Relaxed structures from a DFT study of AlMe2Cl adsorbed on amorphous Al2O3 with 7.2 F per nm²

They can include metastable forms and reference structures, such as a clean host or a free molecule. Learned potentials proposed many of the starting structures, and made any amorphous part.

A slab (Al37C2ClF8H12O53), relaxed in r2SCAN+rVV10 with the first 52 atoms held:
113
Lattice="10.3634 0 0 -0.0736 10.699 0 0 0 32" pbc="T T F"
H 0.559 4.656 5
H 9.607 0.713 5.199
H 5.632 10.403 5.731
O 0.467 5.129 5.829
O 9.748 10.666 5.761
H 9.216 6.821 6.071
O 5.081 10.394 6.52
H 5.85 3.325 6.611
H 1.074 0.032 6.696
O 8.667 6.339 6.703
O 9.895 2.857 6.856
O 7.309 9.059 6.923
O 7.394 1.112 7.008
O 5.21 2.731 7.013
O 2.407 3.369 7.13
Al 9.449 4.684 7.081
Al 1.776 5.05 7.104
O 2.843 6.349 7.106
Al 8.641 10.293 7.097
O 1.708 0.529 7.281
Al 1.059 2.227 7.485
Al 5.694 1.061 7.626
O 7.882 4.029 7.639
O 9.609 8.793 7.656
Al 8.473 2.212 7.85
Al 5.698 9.097 7.78
Al 8.071 7.673 7.858
O 3.776 9.044 8.201
Al 3.864 3.176 8.336
O 0.419 4.942 8.326
O 9.387 0.712 8.424
Al 3.141 7.388 8.432
O 4.031 1.361 8.509
O 6.329 7.542 8.528
Al 2.936 10.63 8.5
O 5.972 10.427 8.972
Al 6.879 4.149 9.114
O 0.801 2.328 9.245
O 5.134 4.168 9.174
Al 10.305 8.272 9.16
O 1.593 7.613 9.329
O 9.011 7.104 9.36
O 7.605 2.534 9.503
O 2.728 4.054 9.619
Al 0.226 0.58 9.739
O 4.096 6.629 9.674
Al 0.954 4.024 9.782
O 1.936 10.629 9.955
O 7.274 5.504 10.122
Al 5.875 6.843 10.183
O 9.971 9.604 10.252
Al 4.009 4.947 10.604
Al 8.878 5.944 10.695
Al 5.902 10.088 10.684
O 10.064 4.6 10.874
Al 8.135 1.845 11.039
Al 1.986 7.245 11.044
O 9.809 1.26 11.242
O 6.348 8.365 11.209
O 7.023 0.56 11.477
O 2.479 5.633 11.522
O 5.215 5.711 11.649
O 0.31 7.451 11.657
Al 2.602 10.427 11.694
O 4.468 10.547 11.661
Al 10.081 9.141 11.906
O 2.766 8.536 11.982
O 8.049 3.241 12.102
O 2.306 1.429 12.346
O 5.238 2.469 12.328
O 8.628 5.942 12.486
O 0.892 10.193 12.603
Al 9.534 4.313 12.689
Al 0.456 1.211 12.765
Al 5.736 0.693 12.934
F 0.392 3.003 12.926
Al 7.058 8.415 12.942
O 8.843 8.553 12.976
Al 3.626 2.327 13.072
Al 6.659 3.161 13.206
Al 2.266 5.231 13.264
Al 9.955 6.949 13.346
Al 5.143 5.923 13.393
O 0.555 5.431 13.462
O 3.242 3.891 13.559
O 6.613 9.953 13.643
Al 2.763 8.134 13.727
O 3.474 6.52 13.85
O 6.487 7.028 13.853
O 6.17 4.617 14.018
F 4.287 1.019 14.067
O 9.506 1.179 14.111
O 6.863 1.668 14.099
F 1.061 7.872 14.15
O 8.741 4.107 14.361
Al 7.912 0.311 14.492
Al 7.63 5.612 14.511
F 3.424 9.325 14.628
F 9.006 6.742 14.854
Al 9.497 2.704 15.121
F 0.675 2.926 15.671
H 5.044 3.023 15.998
F 8.073 10.391 16.002
F 8.422 2.515 16.488
H 5.41 1.487 16.779
Cl 7.237 5.479 16.77
C 5.388 2.57 16.93
Al 7.096 3.266 17.519
H 4.621 2.773 17.684
C 7.825 3.328 19.308
H 8.834 3.747 19.33
H 7.879 2.328 19.747
H 7.209 3.937 19.976

A slab (Al37C2ClF8H12O53), relaxed in r2SCAN+rVV10 with the first 52 atoms held:
113
Lattice="10.3634 0 0 -0.0736 10.699 0 0 0 32" pbc="T T F"
H 0.559 4.656 5
H 9.607 0.713 5.199
H 5.632 10.403 5.731
O 0.467 5.129 5.829
O 9.748 10.666 5.761
H 9.216 6.821 6.071
O 5.081 10.394 6.52
H 5.85 3.325 6.611
H 1.074 0.032 6.696
O 8.667 6.339 6.703
O 9.895 2.857 6.856
O 7.309 9.059 6.923
O 7.394 1.112 7.008
O 5.21 2.731 7.013
O 2.407 3.369 7.13
Al 9.449 4.684 7.081
Al 1.776 5.05 7.104
O 2.843 6.349 7.106
Al 8.641 10.293 7.097
O 1.708 0.529 7.281
Al 1.059 2.227 7.485
Al 5.694 1.061 7.626
O 7.882 4.029 7.639
O 9.609 8.793 7.656
Al 8.473 2.212 7.85
Al 5.698 9.097 7.78
Al 8.071 7.673 7.858
O 3.776 9.044 8.201
Al 3.864 3.176 8.336
O 0.419 4.942 8.326
O 9.387 0.712 8.424
Al 3.141 7.388 8.432
O 4.031 1.361 8.509
O 6.329 7.542 8.528
Al 2.936 10.63 8.5
O 5.972 10.427 8.972
Al 6.879 4.149 9.114
O 0.801 2.328 9.245
O 5.134 4.168 9.174
Al 10.305 8.272 9.16
O 1.593 7.613 9.329
O 9.011 7.104 9.36
O 7.605 2.534 9.503
O 2.728 4.054 9.619
Al 0.226 0.58 9.739
O 4.096 6.629 9.674
Al 0.954 4.024 9.782
O 1.936 10.629 9.955
O 7.274 5.504 10.122
Al 5.875 6.843 10.183
O 9.971 9.604 10.252
Al 4.009 4.947 10.604
Al 8.878 5.944 10.695
Al 5.902 10.088 10.684
O 10.064 4.6 10.875
Al 8.135 1.845 11.038
Al 1.987 7.245 11.044
O 9.809 1.26 11.242
O 6.348 8.365 11.209
O 7.023 0.559 11.477
O 2.479 5.633 11.522
O 5.215 5.711 11.649
O 0.311 7.452 11.658
Al 2.603 10.427 11.694
O 4.468 10.547 11.661
Al 10.081 9.142 11.906
O 2.766 8.536 11.982
O 8.05 3.241 12.102
O 2.307 1.429 12.346
O 5.24 2.469 12.329
O 8.629 5.942 12.487
O 0.892 10.193 12.602
Al 9.535 4.313 12.689
Al 0.456 1.211 12.765
Al 5.737 0.693 12.934
F 0.392 3.003 12.925
Al 7.058 8.416 12.942
O 8.844 8.554 12.976
Al 3.627 2.327 13.073
Al 6.66 3.161 13.207
Al 2.266 5.231 13.264
Al 9.955 6.949 13.346
Al 5.143 5.923 13.393
O 0.556 5.431 13.462
O 3.244 3.892 13.558
O 6.614 9.953 13.643
Al 2.763 8.134 13.727
O 3.474 6.52 13.851
O 6.487 7.028 13.852
O 6.171 4.617 14.018
F 4.288 1.019 14.067
O 9.507 1.179 14.111
O 6.864 1.668 14.099
F 1.061 7.873 14.15
O 8.741 4.106 14.361
Al 7.913 0.311 14.492
Al 7.631 5.612 14.509
F 3.425 9.325 14.628
F 9.007 6.742 14.854
Al 9.498 2.704 15.121
F 0.677 2.926 15.669
H 5.047 3.02 16.012
F 8.075 10.391 16.002
F 8.424 2.515 16.489
H 5.42 1.484 16.788
Cl 7.237 5.481 16.768
C 5.395 2.566 16.942
Al 7.103 3.269 17.524
H 4.629 2.764 17.698
C 7.842 3.339 19.308
H 8.848 3.767 19.321
H 7.909 2.341 19.749
H 7.226 3.944 19.979

A slab (Al37C2ClF8H12O53), relaxed in r2SCAN+rVV10 with the first 52 atoms held:
113
Lattice="10.3634 0 0 -0.0736 10.699 0 0 0 32" pbc="T T F"
H 0.559 4.656 5
H 9.607 0.713 5.199
H 5.632 10.403 5.731
O 0.467 5.129 5.829
O 9.748 10.666 5.761
H 9.216 6.821 6.071
O 5.081 10.394 6.52
H 5.85 3.325 6.611
H 1.074 0.032 6.696
O 8.667 6.339 6.703
O 9.895 2.857 6.856
O 7.309 9.059 6.923
O 7.394 1.112 7.008
O 5.21 2.731 7.013
O 2.407 3.369 7.13
Al 9.449 4.684 7.081
Al 1.776 5.05 7.104
O 2.843 6.349 7.106
Al 8.641 10.293 7.097
O 1.708 0.529 7.281
Al 1.059 2.227 7.485
Al 5.694 1.061 7.626
O 7.882 4.029 7.639
O 9.609 8.793 7.656
Al 8.473 2.212 7.85
Al 5.698 9.097 7.78
Al 8.071 7.673 7.858
O 3.776 9.044 8.201
Al 3.864 3.176 8.336
O 0.419 4.942 8.326
O 9.387 0.712 8.424
Al 3.141 7.388 8.432
O 4.031 1.361 8.509
O 6.329 7.542 8.528
Al 2.936 10.63 8.5
O 5.972 10.427 8.972
Al 6.879 4.149 9.114
O 0.801 2.328 9.245
O 5.134 4.168 9.174
Al 10.305 8.272 9.16
O 1.593 7.613 9.329
O 9.011 7.104 9.36
O 7.605 2.534 9.503
O 2.728 4.054 9.619
Al 0.226 0.58 9.739
O 4.096 6.629 9.674
Al 0.954 4.024 9.782
O 1.936 10.629 9.955
O 7.274 5.504 10.122
Al 5.875 6.843 10.183
O 9.971 9.604 10.252
Al 4.009 4.947 10.604
Al 8.882 5.929 10.705
Al 5.886 10.107 10.677
O 10.069 4.586 10.896
Al 2.002 7.238 11.039
Al 8.129 1.857 11.052
O 9.807 1.272 11.229
O 6.336 8.394 11.193
O 7.005 0.574 11.474
O 2.486 5.625 11.534
O 5.216 5.715 11.645
O 0.321 7.438 11.65
Al 2.599 10.434 11.687
O 4.458 10.568 11.659
Al 10.09 9.136 11.899
O 2.779 8.534 11.973
O 8.042 3.246 12.133
O 2.287 1.438 12.327
O 5.209 2.519 12.321
O 8.626 5.91 12.517
O 0.907 10.182 12.59
Al 9.525 4.29 12.747
Al 0.441 1.194 12.752
Al 5.735 0.718 12.924
Al 7.059 8.489 12.911
O 8.841 8.533 12.932
F 0.366 2.979 13.012
Al 3.601 2.336 13.066
Al 6.628 3.2 13.223
Al 2.263 5.226 13.278
Al 9.967 6.943 13.32
Al 5.151 5.974 13.381
O 0.549 5.418 13.478
O 3.178 3.863 13.625
Al 2.767 8.139 13.716
O 6.604 9.997 13.68
O 3.475 6.524 13.848
O 6.492 7.085 13.777
O 9.487 1.099 14.041
O 6.159 4.67 14.043
F 4.269 1.029 14.054
O 6.817 1.687 14.073
F 1.067 7.872 14.138
O 8.675 4.077 14.455
Al 7.623 5.679 14.491
Al 7.888 0.368 14.618
F 3.428 9.317 14.637
F 9.056 6.763 14.84
Al 9.34 2.57 15.152
F 8.209 9.655 15.663
F 0.396 2.838 15.943
F 8.261 1.548 16.105
H 5.254 9.33 16.522
Cl 7.01 6.251 16.637
Al 7.631 8.565 17.055
C 5.895 9.345 17.41
H 10.017 7.82 17.514
H 5.984 10.39 17.724
C 9.245 8.335 18.093
H 5.355 8.816 18.199
H 9.661 9.297 18.406
H 9.073 7.739 18.992

A slab (Al37C2ClF8H12O53), relaxed in r2SCAN+rVV10 with the first 52 atoms held:
113
Lattice="10.3634 0 0 -0.0736 10.699 0 0 0 32" pbc="T T F"
H 0.559 4.656 5
H 9.607 0.713 5.199
H 5.632 10.403 5.731
O 0.467 5.129 5.829
O 9.748 10.666 5.761
H 9.216 6.821 6.071
O 5.081 10.394 6.52
H 5.85 3.325 6.611
H 1.074 0.032 6.696
O 8.667 6.339 6.703
O 9.895 2.857 6.856
O 7.309 9.059 6.923
O 7.394 1.112 7.008
O 5.21 2.731 7.013
O 2.407 3.369 7.13
Al 9.449 4.684 7.081
Al 1.776 5.05 7.104
O 2.843 6.349 7.106
Al 8.641 10.293 7.097
O 1.708 0.529 7.281
Al 1.059 2.227 7.485
Al 5.694 1.061 7.626
O 7.882 4.029 7.639
O 9.609 8.793 7.656
Al 8.473 2.212 7.85
Al 5.698 9.097 7.78
Al 8.071 7.673 7.858
O 3.776 9.044 8.201
Al 3.864 3.176 8.336
O 0.419 4.942 8.326
O 9.387 0.712 8.424
Al 3.141 7.388 8.432
O 4.031 1.361 8.509
O 6.329 7.542 8.528
Al 2.936 10.63 8.5
O 5.972 10.427 8.972
Al 6.879 4.149 9.114
O 0.801 2.328 9.245
O 5.134 4.168 9.174
Al 10.305 8.272 9.16
O 1.593 7.613 9.329
O 9.011 7.104 9.36
O 7.605 2.534 9.503
O 2.728 4.054 9.619
Al 0.226 0.58 9.739
O 4.096 6.629 9.674
Al 0.954 4.024 9.782
O 1.936 10.629 9.955
O 7.274 5.504 10.122
Al 5.875 6.843 10.183
O 9.971 9.604 10.252
Al 4.009 4.947 10.604
Al 8.875 5.95 10.706
Al 5.886 10.092 10.687
O 10.058 4.606 10.879
Al 8.12 1.848 11.045
Al 1.984 7.236 11.04
O 9.799 1.274 11.222
O 6.322 8.366 11.228
O 7.001 0.57 11.471
O 2.47 5.613 11.52
O 5.226 5.674 11.67
O 0.306 7.437 11.652
Al 2.598 10.444 11.681
O 4.454 10.57 11.655
Al 10.078 9.143 11.905
O 2.756 8.547 11.956
O 8.014 3.267 12.091
O 2.295 1.453 12.322
O 5.219 2.537 12.337
O 8.607 5.916 12.518
O 0.9 10.198 12.584
Al 0.444 1.218 12.742
Al 9.521 4.297 12.696
Al 5.743 0.696 12.939
F 0.399 3.022 12.909
O 8.833 8.515 12.934
Al 7.054 8.467 12.978
Al 3.608 2.346 13.064
Al 6.653 3.179 13.231
Al 2.24 5.224 13.266
Al 9.948 6.959 13.339
Al 5.1 5.986 13.387
O 0.53 5.428 13.476
O 3.208 3.888 13.647
Al 2.725 8.171 13.701
O 6.584 9.986 13.676
O 3.436 6.557 13.773
O 6.499 7.004 13.832
F 4.265 1.033 14.047
O 9.515 1.187 14.027
O 6.834 1.673 14.071
F 1.037 7.888 14.139
O 6.016 4.601 14.205
O 8.629 4.066 14.359
Al 7.673 5.665 14.501
F 3.416 9.327 14.624
Al 7.933 0.377 14.651
F 9.035 6.752 14.87
Al 9.389 2.631 15.135
F 8.309 9.842 15.67
F 0.486 3.031 15.791
Al 5.299 4.391 16.043
F 8.303 1.753 16.13
H 2.969 5.53 16.246
H 4.222 6.793 16.252
H 4.182 2.13 16.387
H 5.931 1.912 16.511
C 4.001 5.759 16.519
C 5.112 2.596 16.719
Cl 7.231 5.444 16.726
H 4.042 5.722 17.617
H 5.036 2.693 17.808
